Relaxed structures: Pt2SnBi

The outermost plane of Bi on both faces of a (001) film of Pt2SnBi was replaced by P, As or Sb. The film has 16 atoms in its cell. They relaxed, at the in-plane lattice that an earlier step gave it.

A (001) film of Pt2SnBi, about 15 Å thick ({10-10} on the underlying hexagonal axes), relaxed in PBEsol (VASP):
16
Lattice="4.2032 0 0 0 5.487 0 0 0 26.5774" pbc="T T F"
Bi 0 2.743 6.666
Pt 2.102 1.356 7.932
Pt 2.102 4.131 7.932
Sn 0 0 8.938
Sn 2.102 2.743 10.221
Pt 0 1.375 11.311
Pt 0 4.111 11.311
Bi 2.102 0 12.699
Bi 0 2.743 13.878
Pt 2.102 1.368 15.266
Pt 2.102 4.119 15.266
Sn 0 0 16.356
Sn 2.102 2.743 17.639
Pt 0 1.387 18.646
Pt 0 4.1 18.646
Bi 2.102 0 19.912

A (001) film of Pt2SnBi, about 15 Å thick ({10-10} on the underlying hexagonal axes), with P for the outermost Bi, relaxed in PBEsol (VASP):
16
Lattice="4.2032 0 0 0 5.487 0 0 0 26.2434" pbc="T T F"
P 0 2.743 7.079
Pt 2.102 1.424 7.752
Pt 2.102 4.063 7.752
Sn 0 0 8.727
Sn 2.102 2.743 10.103
Pt 0 1.362 11.133
Pt 0 4.125 11.133
Bi 2.102 0 12.554
Bi 0 2.743 13.689
Pt 2.102 1.382 15.111
Pt 2.102 4.105 15.111
Sn 0 0 16.14
Sn 2.102 2.743 17.516
Pt 0 1.32 18.491
Pt 0 4.167 18.491
P 2.102 0 19.164

A (001) film of Pt2SnBi, about 15 Å thick ({10-10} on the underlying hexagonal axes), with As for the outermost Bi, relaxed in PBEsol (VASP):
16
Lattice="4.2032 0 0 0 5.487 0 0 0 26.2434" pbc="T T F"
As 0 2.743 6.879
Pt 2.102 1.398 7.758
Pt 2.102 4.089 7.758
Sn 0 0 8.741
Sn 2.102 2.743 10.082
Pt 0 1.368 11.134
Pt 0 4.119 11.134
Bi 2.102 0 12.545
Bi 0 2.743 13.699
Pt 2.102 1.376 15.109
Pt 2.102 4.111 15.109
Sn 0 0 16.161
Sn 2.102 2.743 17.502
Pt 0 1.346 18.485
Pt 0 4.141 18.485
As 2.102 0 19.364

A (001) film of Pt2SnBi, about 15 Å thick ({10-10} on the underlying hexagonal axes), with Sb for the outermost Bi, relaxed in PBEsol (VASP):
16
Lattice="4.2032 0 0 0 5.487 0 0 0 26.2434" pbc="T T F"
Sb 0 2.743 6.637
Pt 2.102 1.369 7.744
Pt 2.102 4.118 7.744
Sn 0 0 8.763
Sn 2.102 2.743 10.057
Pt 0 1.373 11.138
Pt 0 4.114 11.138
Bi 2.102 0 12.538
Bi 0 2.743 13.705
Pt 2.102 1.37 15.105
Pt 2.102 4.117 15.105
Sn 0 0 16.187
Sn 2.102 2.743 17.48
Pt 0 1.375 18.499
Pt 0 4.112 18.499
Sb 2.102 0 19.606
